Relaxed structures: C2/c VS4(11-1) on P63mc BeO(10-10)

1 cell of VS4(11-1) on 6 of BeO(10-10), with [1-10] along [1-210]; the film is strained by −0.1% and −4.6% in the plane and +2.9% along its normal. The learned potential PET-MAD placed the film on the substrate, for up to three pairs of terminations. DFT then relaxed up to 6 Å on each side of the interface, with the rest of the substrate held and the rest of the film rigid, and the same atoms of each slab alone.

The interface (84 Be, 84 O, 64 S and 16 V atoms), relaxed in r2SCAN+rVV10:
248
Lattice="8.0661 0 0 0 8.7324 0 0 0 51.2" pbc="T T F"
O 2.688 2.743 6.642
O 5.376 2.743 6.642
O 8.065 2.743 6.642
O 2.688 7.109 6.642
O 5.376 7.109 6.642
O 8.065 7.109 6.642
Be 2.687 4.226 6.864
Be 5.376 4.226 6.864
Be 8.065 4.226 6.864
Be 2.687 8.592 6.864
Be 5.376 8.592 6.864
Be 8.065 8.592 6.864
O 1.342 0.538 7.341
O 4.031 0.538 7.341
O 6.72 0.538 7.341
Be 1.344 2.197 7.276
Be 4.032 2.197 7.276
Be 6.721 2.197 7.276
O 1.342 4.905 7.341
O 4.031 4.905 7.341
O 6.72 4.905 7.341
Be 1.344 6.563 7.276
Be 4.032 6.563 7.276
Be 6.721 6.563 7.276
O 1.343 2.722 8.934
O 4.032 2.722 8.934
O 6.721 2.722 8.934
O 1.343 7.088 8.934
O 4.032 7.088 8.934
O 6.721 7.088 8.934
Be 1.344 4.351 8.965
Be 4.033 4.351 8.965
Be 6.722 4.351 8.965
Be 1.344 8.717 8.965
Be 4.033 8.717 8.965
Be 6.722 8.717 8.965
O 0 0.537 9.693
O 2.689 0.537 9.693
O 5.377 0.537 9.693
Be 0 2.193 9.686
Be 2.688 2.193 9.686
Be 5.377 2.193 9.686
O 0 4.903 9.693
O 2.689 4.903 9.693
O 5.377 4.903 9.693
Be 0 6.559 9.686
Be 2.688 6.559 9.686
Be 5.377 6.559 9.686
Be 0 0 11.247
Be 2.689 0 11.247
Be 5.377 0 11.247
O 0 2.716 11.247
O 2.689 2.716 11.247
O 5.377 2.716 11.247
Be 0 4.366 11.247
Be 2.689 4.366 11.247
Be 5.377 4.366 11.247
O 0 7.082 11.247
O 2.689 7.082 11.247
O 5.377 7.082 11.247
O 1.344 0.533 12.023
O 4.033 0.533 12.023
O 6.722 0.533 12.023
Be 1.344 2.183 12.023
Be 4.033 2.183 12.023
Be 6.722 2.183 12.023
O 1.344 4.899 12.023
O 4.033 4.899 12.023
O 6.722 4.899 12.023
Be 1.344 6.549 12.023
Be 4.033 6.549 12.023
Be 6.722 6.549 12.023
Be 1.344 0 13.575
Be 4.033 0 13.575
Be 6.722 0 13.575
O 1.344 2.716 13.575
O 4.033 2.716 13.575
O 6.722 2.716 13.575
Be 1.344 4.366 13.575
Be 4.033 4.366 13.575
Be 6.722 4.366 13.575
O 1.344 7.082 13.575
O 4.033 7.082 13.575
O 6.722 7.082 13.575
O 0 0.533 14.352
O 2.689 0.533 14.352
O 5.377 0.533 14.352
Be 0 2.183 14.352
Be 2.689 2.183 14.352
Be 5.377 2.183 14.352
O 0 4.899 14.352
O 2.689 4.899 14.352
O 5.377 4.899 14.352
Be 0 6.549 14.352
Be 2.689 6.549 14.352
Be 5.377 6.549 14.352
Be 0 0 15.904
Be 2.689 0 15.904
Be 5.377 0 15.904
O 0 2.716 15.904
O 2.689 2.716 15.904
O 5.377 2.716 15.904
Be 0 4.366 15.904
Be 2.689 4.366 15.904
Be 5.377 4.366 15.904
O 0 7.082 15.904
O 2.689 7.082 15.904
O 5.377 7.082 15.904
O 1.344 0.533 16.68
O 4.033 0.533 16.68
O 6.722 0.533 16.68
Be 1.344 2.183 16.68
Be 4.033 2.183 16.68
Be 6.722 2.183 16.68
O 1.344 4.899 16.68
O 4.033 4.899 16.68
O 6.722 4.899 16.68
Be 1.344 6.549 16.68
Be 4.033 6.549 16.68
Be 6.722 6.549 16.68
Be 1.342 0.009 18.249
Be 4.033 0.009 18.248
Be 6.722 0.01 18.249
O 1.342 2.716 18.236
O 4.034 2.717 18.235
O 6.725 2.716 18.242
Be 1.34 4.377 18.241
Be 4.033 4.378 18.24
Be 6.726 4.377 18.243
O 1.339 7.084 18.242
O 4.034 7.083 18.242
O 6.723 7.086 18.24
O -0.001 0.536 19.01
O 2.687 0.535 19.003
O 5.378 0.537 19.004
Be 0.005 2.167 18.976
Be 2.687 2.167 18.967
Be 5.377 2.167 18.967
O 0.001 4.901 19.001
O 2.681 4.905 18.985
O 5.382 4.902 18.984
Be 2.683 6.536 18.965
Be 5.387 6.536 18.98
Be 8.057 6.534 18.988
O 0.008 2.713 20.611
O 2.69 2.713 20.57
O 5.376 2.716 20.593
Be 2.681 4.375 20.629
Be 5.386 4.382 20.621
O 2.681 7.088 20.599
O 5.379 7.088 20.597
O 8.063 7.08 20.615
Be 2.687 0.011 20.667
Be 5.375 0.012 20.669
Be 8.063 0.006 20.674
Be 8.064 4.379 20.663
Be 1.358 2.048 21.114
Be 4.03 2.045 21.08
Be 6.722 2.049 21.077
Be 1.343 6.406 21.092
Be 4.031 6.419 21.056
O 4.03 4.932 21.22
Be 6.717 6.426 21.196
O 1.342 0.553 21.315
O 4.031 0.56 21.305
O 6.72 0.567 21.316
O 1.348 4.919 21.301
O 6.717 4.912 21.284
S 6.477 7.031 23.655
S 2.279 2.581 23.791
S 4.849 4.294 23.875
S 1.42 8.182 24.232
S 3.412 5.652 24.308
S 3.666 1.51 24.804
S 7.135 1.605 24.782
S 7.555 5.713 24.757
V 7.501 8.117 25.518
V 1.289 1.388 25.576
V 5.343 5.731 25.646
V 3.488 3.735 25.685
S 1.661 7.875 26.236
S 1.224 3.788 26.449
S 5.115 7.984 26.366
S 7.346 1.359 26.791
S 5.466 3.799 27.008
S 6.551 7.036 27.431
S 2.299 2.429 27.489
S 4.021 5.13 27.52
S 4.655 1.504 29.474
S 0.457 5.688 29.486
S 2.968 7.512 29.48
S 1.552 0.13 30.023
S 7.656 2.578 30.043
S 5.74 0.108 30.465
S 1.864 4.652 30.492
S 5.308 4.769 30.652
V 3.522 0.17 31.331
V 5.693 2.507 31.338
V 7.553 4.54 31.337
V 1.66 6.872 31.345
S 7.939 2.284 32.032
S 3.32 2.389 32.184
S 7.514 6.935 32.212
S 5.59 4.463 32.64
S 3.632 6.915 32.646
S 4.729 1.357 33.191
S 0.534 5.54 33.206
S 2.215 8.261 33.195
S 6.755 0.119 35.274
S 1.2 1.943 35.267
S 2.887 4.667 35.261
S 7.85 3.293 35.81
S 5.888 5.742 35.83
S 3.973 3.272 36.252
S 0.096 7.816 36.279
S 3.54 7.933 36.44
V 7.958 1.304 37.132
V 1.754 3.334 37.118
V 3.925 5.671 37.125
V 5.785 7.703 37.125
S 6.171 5.447 37.819
S 5.746 1.366 38
S 1.552 5.552 37.971
S 1.864 1.346 38.434
S 3.822 7.627 38.428
S 0.447 2.692 38.983
S 2.961 4.52 38.978
S 6.832 8.704 38.994
S 1.211 7.811 40.925
S 5.125 3.283 40.959
S 7.62 5.15 40.955
S 4.245 0.193 41.495
S 6.162 6.449 41.515
S 6.548 2.268 41.981
S 2.33 6.473 41.953
S 1.917 2.404 42.058
V 2.255 0.144 42.77
V 4.149 2.154 42.802
V 6.318 4.487 42.825
V 0.1 6.529 42.802
S 4.499 8.629 43.489
S 7.941 0.016 43.625
S 4.1 4.54 43.672
S 2.157 2.109 44.053
S 0.236 4.567 44.112
S 5.198 3.168 44.684
S 6.864 5.876 44.678
S 1.323 7.77 44.651

The strained slab of C2/c VS4(11-1) alone (64 S and 16 V atoms), relaxed in r2SCAN+rVV10:
80
Lattice="8.0661 0 0 0 8.7324 0 0 0 34.56" pbc="T T F"
S 2.126 2.413 6.837
S 4.667 4.277 6.821
S 6.318 6.985 6.807
S 3.227 5.596 7.358
S 1.282 8.06 7.411
S 7.418 5.633 7.836
S 3.555 1.417 7.864
S 7.006 1.526 7.997
V 1.176 1.289 8.709
V 3.353 3.647 8.688
V 5.191 5.666 8.669
V 7.367 8.019 8.687
S 1.54 7.778 9.406
S 1.118 3.695 9.526
S 4.976 7.894 9.509
S 7.261 1.248 9.992
S 5.336 3.712 9.985
S 3.892 5.018 10.543
S 6.396 6.89 10.541
S 2.228 2.36 10.562
S 4.688 1.466 12.524
S 0.49 5.65 12.537
S 3.001 7.474 12.531
S 1.585 0.092 13.074
S 7.689 2.54 13.093
S 5.773 0.07 13.516
S 1.897 4.614 13.543
S 5.34 4.731 13.703
V 3.554 0.132 14.381
V 5.726 2.469 14.389
V 7.586 4.502 14.388
V 1.693 6.834 14.396
S 7.972 2.246 15.082
S 3.353 2.351 15.235
S 7.547 6.897 15.263
S 5.623 4.425 15.691
S 3.664 6.877 15.697
S 4.762 1.319 16.242
S 2.248 8.223 16.246
S 0.567 5.502 16.257
S 6.788 0.081 18.324
S 1.233 1.905 18.318
S 2.92 4.629 18.312
S 7.883 3.255 18.861
S 5.921 5.704 18.881
S 4.005 3.234 19.303
S 0.129 7.778 19.33
S 3.572 7.895 19.491
V 7.991 1.265 20.183
V 1.786 3.296 20.169
V 3.958 5.633 20.176
V 5.818 7.665 20.175
S 6.204 5.409 20.87
S 1.585 5.514 21.022
S 5.779 1.328 21.05
S 1.896 1.308 21.484
S 3.855 7.589 21.478
S 0.48 2.654 22.033
S 2.994 4.482 22.029
S 6.865 8.666 22.044
S 5.157 3.245 24.009
S 7.653 5.112 24.006
S 1.244 7.773 23.976
S 4.278 0.155 24.546
S 6.194 6.41 24.566
S 6.581 2.23 25.031
S 2.363 6.435 25.004
S 1.949 2.366 25.109
V 2.288 0.106 25.821
V 4.182 2.116 25.853
V 6.351 4.449 25.876
V 0.132 6.491 25.853
S 4.532 8.591 26.539
S 4.133 4.502 26.723
S 7.974 8.71 26.675
S 2.19 2.071 27.104
S 0.269 4.529 27.163
S 5.231 3.13 27.735
S 6.896 5.838 27.729
S 1.356 7.732 27.701
